Relaxed point defects in Ag2GeTe2Se (Cmc21)

Each is one defect in a periodic cell, named by the atoms that it adds and removes. Nearby atoms may have rearranged, and its site needn't be the most stable one. Unless it was free, the lattice is the bulk crystal's, which may come from another functional.

Cu in place of one Ge atom (Ag16CuGe7Se8Te16, charge -3), relaxed in r2SCAN+rVV10:
48
Lattice="0 -7.4781 7.0229 0 -7.4781 -7.0229 13.1631 0 0" pbc="T T T"
Se 6.465 -6.394 -4.608
Se 13.152 -10.032 -4.497
Te 8.684 -9.792 -4.364
Te 4.482 -9.828 -4.34
Te 2.016 -5.997 -4.302
Te 11.122 -5.919 -4.213
Ag 2.073 -8.603 -3.587
Ge 6.575 -8.589 -3.56
Ag 11.092 -8.558 -3.619
Ag 8.569 -5.191 -3.643
Ag 4.432 -5.055 -3.506
Cu 0.04 -4.68 -3.472
Se 0.034 -4.851 -1.09
Se 6.623 -1.141 -1.062
Se 13.133 -12.317 -0.968
Se 6.568 -8.646 -0.952
Te 8.729 -5.258 -0.888
Te 4.454 -12.671 -0.782
Te 8.732 -12.623 -0.809
Te 2.096 -8.916 -0.845
Te 11.066 -8.876 -0.847
Te 4.421 -5.207 -0.756
Te 2.096 -1.45 -0.842
Te 11.096 -1.419 -0.805
Ge 6.609 -13.857 -0.113
Ge 6.581 -6.376 -0.055
Ag 8.677 -2.611 -0.095
Ag 4.569 -2.526 -0.073
Ag 1.98 -13.795 0.034
Ag 8.656 -9.97 0.042
Ag 1.914 -6.313 0.041
Ag 11.266 -6.249 -0.009
Ge 0.012 -2.743 -0.029
Ag 11.127 -13.791 0.139
Ge 13.149 -10.067 0.077
Ag 4.51 -10.021 0.052
Se 6.617 -6.35 2.444
Se 13.145 -10.042 2.48
Te 11.05 -6.008 2.723
Te 4.406 -9.866 2.8
Te 8.708 -9.92 2.784
Te 2.127 -5.946 2.755
Ag 1.964 -8.608 3.417
Ge 6.576 -8.636 3.403
Ag 11.138 -8.669 3.451
Ag 4.651 -4.948 3.531
Ag 8.6 -4.927 3.499
Ge 13.146 -4.759 3.535

Cu in place of one Ge atom (Ag16CuGe7Se8Te16, charge -1, atomic moments summing to 1.5 μB), relaxed in r2SCAN+rVV10:
48
Lattice="0 -7.4781 7.0229 0 -7.4781 -7.0229 13.1631 0 0" pbc="T T T"
Se 6.583 -6.369 -4.567
Se 13.148 -10.035 -4.496
Te 4.448 -9.811 -4.348
Te 8.693 -9.828 -4.323
Te 2.013 -6.009 -4.311
Te 11.164 -6.013 -4.215
Ag 2.041 -8.621 -3.562
Ge 6.569 -8.608 -3.598
Ag 4.497 -5.061 -3.564
Ag 8.663 -5.014 -3.591
Ag 11.098 -8.643 -3.525
Cu 0.031 -4.711 -3.468
Se 6.561 -8.631 -1.052
Se 13.153 -4.81 -1.068
Se 13.152 -12.322 -0.978
Se 6.599 -1.155 -1.044
Te 8.722 -12.671 -0.78
Te 4.45 -12.646 -0.8
Te 2.104 -8.882 -0.823
Te 11.034 -8.872 -0.774
Te 4.408 -5.209 -0.806
Te 8.733 -5.225 -0.84
Te 2.098 -1.423 -0.833
Te 11.066 -1.395 -0.786
Ge 6.576 -13.865 -0.091
Ge 6.571 -6.376 -0.109
Ag 4.54 -2.554 -0.077
Ag 2.003 -13.772 0.026
Ge 13.153 -10.074 0.027
Ag 4.531 -10.004 0.008
Ag 8.592 -10.014 -0.006
Ag 1.883 -6.267 0.006
Ag 11.263 -6.244 0.03
Ge 13.161 -2.683 -0.027
Ag 8.65 -2.583 -0.045
Ag 11.172 -13.763 0.128
Se 6.573 -6.405 2.443
Se 0.006 -10.104 2.45
Te 8.737 -9.807 2.735
Te 2.116 -5.988 2.727
Te 4.418 -9.849 2.751
Te 11.042 -6.027 2.758
Ag 1.948 -8.635 3.444
Ge 6.569 -8.644 3.434
Ag 11.232 -8.675 3.489
Ag 8.55 -4.984 3.516
Ag 4.625 -4.95 3.493
Ge 13.154 -4.783 3.519

Cu in place of one Ge atom (Ag16CuGe7Se8Te16, charge +1), loosely relaxed in r2SCAN+rVV10:
48
Lattice="0 -7.4781 7.0229 0 -7.4781 -7.0229 13.1631 0 0" pbc="T T T"
Se 6.481 -6.447 -4.621
Se 0.009 -10.147 -4.493
Te 11.868 -6.355 -4.495
Te 1.528 -6.321 -4.424
Te 4.512 -9.905 -4.329
Te 8.706 -9.81 -4.314
Ge 6.582 -8.641 -3.556
Ag 2.11 -8.851 -3.517
Ag 11.123 -8.782 -3.485
Ag 4.956 -4.751 -3.373
Ag 8.004 -4.763 -3.365
Cu 0.088 -4.441 -3.412
Se 13.109 -4.762 -1.089
Se 0.037 -12.277 -1.038
Se 6.601 -8.636 -1.03
Te 8.72 -12.604 -0.783
Te 4.509 -12.546 -0.777
Te 2.106 -8.828 -0.794
Te 11.028 -8.837 -0.763
Te 4.365 -5.228 -0.784
Te 8.726 -5.185 -0.791
Te 2.132 -1.398 -0.733
Te 11.026 -1.424 -0.664
Ge 6.594 -13.856 -0.112
Ag 11.13 -13.698 -0.091
Ge 6.558 -6.392 -0.105
Ag 4.575 -2.581 -0.05
Ag 2.145 -13.689 -0.047
Ag 8.643 -9.976 0.037
Ge 13.157 -10.033 0.006
Ag 4.524 -9.904 -0.01
Ag 1.795 -6.236 0.001
Ag 11.257 -6.229 0.012
Ge 0.017 -2.68 0.02
Ag 8.523 -2.539 -0.025
Se 13.15 -9.957 2.423
Se 6.606 -6.396 2.436
Te 4.379 -9.757 2.718
Te 11.028 -6.053 2.738
Te 2.138 -6.043 2.704
Te 8.782 -9.792 2.762
Ge 6.583 -8.624 3.395
Ag 4.613 -5.043 3.513
Ag 8.571 -4.953 3.505
Ge 0.008 -4.874 3.483
Ag 1.911 -8.615 3.594
Ag 11.244 -8.602 3.671
Se 6.549 -8.599 5.931

Cu in place of one Ge atom (Ag16CuGe7Se8Te16, charge -2, atomic moments summing to 0.7 μB), relaxed in r2SCAN+rVV10:
48
Lattice="0 -7.4781 7.0229 0 -7.4781 -7.0229 13.1631 0 0" pbc="T T T"
Se 6.561 -6.359 -4.565
Se 13.141 -10.052 -4.52
Te 4.445 -9.834 -4.328
Te 8.673 -9.831 -4.322
Te 1.954 -5.997 -4.325
Te 11.188 -6.013 -4.248
Ag 2.032 -8.598 -3.612
Ge 6.555 -8.607 -3.599
Ag 11.092 -8.627 -3.584
Ag 4.44 -5.085 -3.559
Ag 8.683 -5.09 -3.581
Cu 13.16 -4.639 -3.477
Se 13.146 -4.84 -1.09
Se 13.144 -12.32 -0.999
Se 6.553 -8.644 -1.048
Se 6.602 -1.168 -1.045
Te 2.082 -8.912 -0.862
Te 4.434 -12.66 -0.77
Te 8.701 -12.658 -0.757
Te 11.041 -8.889 -0.824
Te 4.403 -5.209 -0.801
Te 8.724 -5.238 -0.834
Te 2.092 -1.459 -0.848
Te 11.072 -1.42 -0.802
Ge 6.564 -13.88 -0.08
Ge 6.559 -6.382 -0.105
Ag 4.548 -2.546 -0.056
Ag 1.972 -13.803 0.009
Ge 13.142 -10.075 0.049
Ag 4.504 -9.993 0.008
Ag 8.615 -9.98 0.002
Ag 1.888 -6.303 -0.006
Ag 11.254 -6.271 0.023
Ge 13.158 -2.725 -0.043
Ag 8.66 -2.588 -0.046
Ag 11.161 -13.768 0.083
Se 6.583 -6.391 2.437
Se 13.162 -10.015 2.453
Te 8.703 -9.854 2.744
Te 2.125 -5.952 2.713
Te 11.024 -6.003 2.746
Te 4.422 -9.86 2.756
Ag 1.989 -8.603 3.428
Ge 6.562 -8.637 3.426
Ag 11.152 -8.664 3.465
Ag 4.639 -4.971 3.532
Ag 8.544 -4.972 3.546
Ge 13.147 -4.779 3.507

Cu in place of one Ge atom (Ag16CuGe7Se8Te16, atomic moments summing to 2.1 μB), relaxed in r2SCAN+rVV10:
48
Lattice="0 -7.4781 7.0229 0 -7.4781 -7.0229 13.1631 0 0" pbc="T T T"
Se 13.11 -10.05 -4.493
Se 6.575 -6.362 -4.545
Te 4.435 -9.818 -4.337
Te 8.682 -9.813 -4.312
Te 2.029 -6.044 -4.255
Te 11.116 -5.999 -4.269
Ag 2.011 -8.68 -3.559
Ge 6.553 -8.603 -3.58
Ag 11.08 -8.613 -3.523
Ag 4.502 -5.027 -3.537
Ag 8.647 -5.005 -3.534
Cu 0 -4.757 -3.497
Se 13.129 -4.81 -1.083
Se 0.011 -12.303 -0.963
Se 6.548 -8.62 -1.036
Se 6.59 -1.127 -1.037
Te 4.439 -12.625 -0.762
Te 8.718 -12.63 -0.765
Te 2.097 -8.838 -0.817
Te 11.03 -8.826 -0.781
Te 4.397 -5.163 -0.79
Te 8.724 -5.211 -0.797
Te 2.079 -1.424 -0.846
Te 11.045 -1.419 -0.789
Ge 6.575 -13.846 -0.064
Ge 6.551 -6.367 -0.095
Ag 4.53 -2.504 -0.055
Ag 11.17 -13.768 0.049
Ag 4.515 -9.977 0.019
Ag 8.591 -9.981 0.015
Ge 13.151 -10.048 0.023
Ag 1.872 -6.225 0.009
Ge 13.147 -2.689 -0.031
Ag 8.619 -2.564 -0.028
Ag 2.016 -13.801 0.071
Ag 11.26 -6.217 0.076
Se 0.011 -10.126 2.44
Se 6.564 -6.397 2.464
Te 2.112 -5.974 2.727
Te 4.399 -9.826 2.76
Te 8.735 -9.81 2.751
Te 11.031 -6.045 2.795
Ag 1.925 -8.614 3.425
Ge 6.564 -8.634 3.442
Ag 11.246 -8.702 3.489
Ag 4.604 -4.961 3.524
Ag 8.55 -4.962 3.517
Ge 13.144 -4.795 3.532
